Relaxed structures: Cmcm MgTi2O5(110) on R-3 MgTiO3(01-12)

1 cell of MgTi2O5(110) on 2 of MgTiO3(01-12), with [1-10] along [01-1-1]; the film is strained by +4.8% and +1.2% in the plane and −2.8% along its normal. The learned potential PET-MAD placed the film on the substrate, for up to three pairs of terminations. DFT then relaxed up to 6 Å on each side of the interface, with the rest of the substrate held and the rest of the film rigid, and the same atoms of each slab alone.

The interface (32 Mg, 120 O and 44 Ti atoms), relaxed in r2SCAN+rVV10:
196
Lattice="0 5.4458 0 -10.0892 0 0 0 0 51.2" pbc="T T F"
O -5.751 3.89 6.879
O -0.706 3.89 6.879
O -6.65 1.094 7.004
O -1.605 1.094 7.004
Mg -7.435 2.95 7.309
Mg -2.391 2.95 7.309
Ti -5.234 0.079 7.404
Ti -0.189 0.079 7.404
O -9.027 1.642 7.874
O -3.982 1.642 7.874
O -8.505 4.521 8.026
O -3.46 4.521 8.026
Ti -7.674 0.558 8.757
Ti -2.629 0.558 8.757
Mg -10.023 3.153 8.769
Mg -4.978 3.153 8.769
O -5.886 5.251 9.126
O -0.841 5.251 9.126
O -6.851 2.476 9.249
O -1.806 2.476 9.249
O -8.28 0.663 10.512
O -3.236 0.663 10.512
O -9.241 3.347 10.649
O -4.196 3.347 10.649
Ti -7.554 2.595 10.945
Ti -2.51 2.595 10.945
Mg -5.049 5.286 10.965
Mg -0.004 5.286 10.965
O -6.578 3.998 11.685
O -1.534 3.998 11.685
O -6.029 1.432 11.771
O -0.984 1.432 11.771
Mg -7.567 0.131 12.495
Mg -2.522 0.131 12.495
Ti -5.045 2.844 12.501
Ti 0 2.844 12.501
O -8.409 2.078 12.79
O -3.364 2.078 12.79
O -9.393 4.775 12.905
O -4.348 4.775 12.905
O -5.741 2.989 14.23
O -0.697 2.989 14.23
O -6.725 0.241 14.345
O -1.681 0.241 14.345
Mg -7.567 2.188 14.64
Mg -2.522 2.188 14.64
Ti -5.045 4.92 14.634
Ti 0 4.92 14.634
O -9.105 0.886 15.365
O -4.061 0.886 15.365
O -8.551 3.769 15.462
O -3.506 3.769 15.462
Mg -5.045 2.467 16.187
Mg 0 2.467 16.187
Ti -7.567 5.181 16.193
Ti -2.522 5.181 16.193
O -5.886 4.414 16.482
O -0.842 4.414 16.482
O -6.87 1.666 16.597
O -1.826 1.666 16.597
O -8.264 5.325 17.922
O -3.219 5.325 17.922
O -9.247 2.578 18.037
O -4.203 2.578 18.037
Ti -7.567 1.811 18.326
Ti -2.522 1.811 18.326
Mg -5.045 4.525 18.332
Mg 0 4.525 18.332
O -6.591 3.216 19.042
O -6.038 0.656 19.142
O -1.534 3.213 19.06
O -0.977 0.659 19.164
Ti -5.051 2.057 19.868
Ti -0.001 2.064 19.907
Mg -7.586 4.805 19.863
Mg -2.508 4.792 19.878
O -8.415 1.314 20.206
O -3.37 1.289 20.152
O -4.342 3.994 20.267
O -9.405 4.007 20.359
O -5.749 2.207 21.567
O -0.719 2.18 21.617
O -6.765 4.863 21.687
O -1.674 4.901 21.765
Mg -2.556 1.377 21.991
Ti -5.058 4.151 21.972
Mg -7.553 1.438 22.108
Ti -10.038 4.135 22.108
O -4.083 0.1 22.707
O -3.521 2.952 22.788
O -9.129 0.128 22.925
O -8.599 2.991 22.951
Mg -0.135 1.719 23.546
Ti -2.528 4.343 23.494
Mg -4.992 1.768 23.571
Ti -7.43 4.46 23.56
O -0.956 3.545 23.831
O -5.867 3.586 23.784
O -6.654 0.736 23.943
O -1.931 0.821 24.072
O -3.438 4.416 25.249
O -7.778 4.418 25.458
Mg -5.695 0.019 25.678
O -4.212 1.559 25.738
Ti -2.301 0.635 25.882
O -0.424 5.443 25.973
Ti -8.753 0.452 26.285
O -9.206 2.312 26.449
O -6.947 1.312 26.61
O -1.994 2.283 26.636
Ti -3.751 3.137 26.688
Ti -7.458 3.01 26.892
Mg -0.572 3.647 27.041
O -5.591 3.889 26.988
O -2.502 4.801 27.468
O -8.716 4.755 27.669
O -3.786 2.868 28.661
O -7.483 2.892 28.763
O -0.592 3.823 29.103
Mg -5.6 3.979 29.13
Ti -2.444 4.612 29.34
Ti -8.848 4.615 29.524
O -4.241 5.409 29.642
O -7.005 5.372 29.735
O -1.977 0.839 29.921
O -9.28 0.842 30.013
Ti -7.414 1.613 30.247
Ti -3.767 1.642 30.198
Mg -0.58 2.222 30.435
O -5.637 2.409 30.525
O -8.795 3.319 30.869
O -2.509 3.338 30.877
O -7.537 1.467 32.132
O -3.735 1.453 32.126
O -0.606 2.388 32.48
Mg -5.659 2.57 32.569
Ti -8.865 3.182 32.77
Ti -2.458 3.19 32.769
O -7.037 3.995 33.018
O -4.257 3.963 33.059
O -1.984 4.872 33.336
O -9.293 4.835 33.375
Ti -7.465 0.205 33.621
Ti -3.784 0.203 33.624
Mg -0.58 0.819 33.822
O -5.637 1.006 33.912
O -8.795 1.916 34.257
O -2.509 1.935 34.264
O -7.537 0.064 35.519
O -3.735 0.05 35.513
O -0.606 0.985 35.868
Mg -5.659 1.167 35.956
Ti -8.865 1.779 36.157
Ti -2.458 1.787 36.156
O -7.037 2.592 36.405
O -4.257 2.561 36.446
O -1.984 3.469 36.723
O -9.293 3.433 36.762
Ti -7.465 4.248 37.008
Ti -3.784 4.246 37.012
Mg -0.58 4.862 37.209
O -5.637 5.049 37.299
O -8.795 0.513 37.644
O -2.509 0.532 37.651
O -7.537 4.107 38.907
O -3.735 4.093 38.901
O -0.606 5.028 39.255
Mg -5.659 5.21 39.344
Ti -8.865 0.376 39.544
Ti -2.458 0.384 39.543
O -7.045 1.192 39.726
O -4.262 1.183 39.742
O -9.304 2.049 40.128
O -1.999 2.046 40.128
Ti -7.491 2.851 40.318
Ti -3.816 2.857 40.328
Mg -0.608 3.492 40.642
O -5.64 3.67 40.645
O -8.771 4.547 41.058
O -2.538 4.542 41.061
O -7.398 2.586 42.205
O -3.895 2.585 42.215
O -0.606 3.597 42.673
Mg -5.649 3.855 42.709
Ti -8.818 4.357 43.048
Ti -2.484 4.352 43.049
O -7.063 5.182 43.207
O -4.235 5.176 43.226
O -9.293 0.534 43.713
O -2.002 0.536 43.697
Ti -7.467 1.547 43.677
Ti -3.823 1.545 43.685
Mg -0.6 1.995 43.901
O -5.651 2.016 44.158
O -8.694 2.938 44.331
O -2.602 2.933 44.34

The strained slab of Cmcm MgTi2O5(110) alone (12 Mg, 60 O and 24 Ti atoms), relaxed in r2SCAN+rVV10:
96
Lattice="0 5.4458 0 -10.0892 0 0 0 0 32" pbc="T T F"
O -7.656 4.497 6.557
O -3.648 4.5 6.554
O -0.605 5.429 6.733
Mg -5.653 0.003 6.986
Ti -8.884 0.458 7.21
Ti -2.424 0.458 7.207
O -7.058 1.457 7.157
O -4.246 1.455 7.169
O -9.282 2.258 7.696
O -2.019 2.263 7.681
Ti -7.524 3.087 7.826
Ti -3.775 3.088 7.828
Mg -0.607 3.59 8.2
O -5.651 3.84 8.208
O -8.951 4.851 8.676
O -2.352 4.856 8.672
O -7.563 2.889 9.823
O -3.733 2.893 9.818
Mg -5.646 3.959 10.24
O -0.61 3.78 10.255
Ti -8.849 4.588 10.572
Ti -2.441 4.596 10.572
O -7.042 5.405 10.728
O -4.253 5.411 10.723
O -9.301 0.796 11.15
O -1.991 0.81 11.14
Ti -7.483 1.638 11.316
Ti -3.812 1.641 11.314
Mg -0.59 2.214 11.55
O -5.647 2.401 11.64
O -8.805 3.311 11.984
O -2.519 3.33 11.992
O -3.745 1.445 13.241
O -7.548 1.459 13.247
O -0.616 2.38 13.595
Mg -5.669 2.562 13.684
Ti -8.876 3.174 13.885
Ti -2.469 3.182 13.883
O -7.048 3.987 14.133
O -4.267 3.955 14.174
O -9.303 4.827 14.49
O -1.994 4.864 14.451
Ti -7.475 0.197 14.736
Ti -3.795 0.195 14.739
Mg -0.59 0.811 14.937
O -5.647 0.998 15.027
O -8.805 1.908 15.371
O -2.519 1.927 15.379
O -3.745 0.042 16.628
O -7.548 0.056 16.634
O -0.616 0.977 16.982
Mg -5.669 1.159 17.071
Ti -8.876 1.771 17.272
Ti -2.469 1.779 17.271
O -7.048 2.584 17.52
O -4.267 2.553 17.561
O -1.994 3.461 17.838
O -9.303 3.425 17.877
Ti -7.475 4.24 18.123
Ti -3.795 4.238 18.126
Mg -0.59 4.854 18.324
O -5.647 5.041 18.414
O -8.805 0.505 18.759
O -2.519 0.524 18.766
O -7.548 4.099 20.021
O -3.745 4.085 20.015
O -0.616 5.02 20.37
Mg -5.669 5.202 20.459
Ti -8.876 0.368 20.659
Ti -2.469 0.376 20.658
O -7.055 1.184 20.841
O -4.272 1.175 20.856
O -9.314 2.041 21.243
O -2.01 2.038 21.243
Ti -7.501 2.843 21.433
Ti -3.826 2.849 21.443
Mg -0.619 3.484 21.757
O -5.651 3.662 21.76
O -8.781 4.539 22.172
O -2.548 4.534 22.176
O -7.408 2.578 23.32
O -3.905 2.577 23.329
O -0.616 3.589 23.788
Mg -5.659 3.847 23.824
Ti -8.828 4.349 24.163
Ti -2.495 4.344 24.164
O -7.073 5.174 24.321
O -4.245 5.168 24.341
O -9.304 0.526 24.827
O -2.012 0.528 24.811
Ti -7.477 1.539 24.792
Ti -3.834 1.537 24.799
Mg -0.61 1.987 25.015
O -5.661 2.008 25.273
O -8.704 2.929 25.446
O -2.612 2.925 25.455
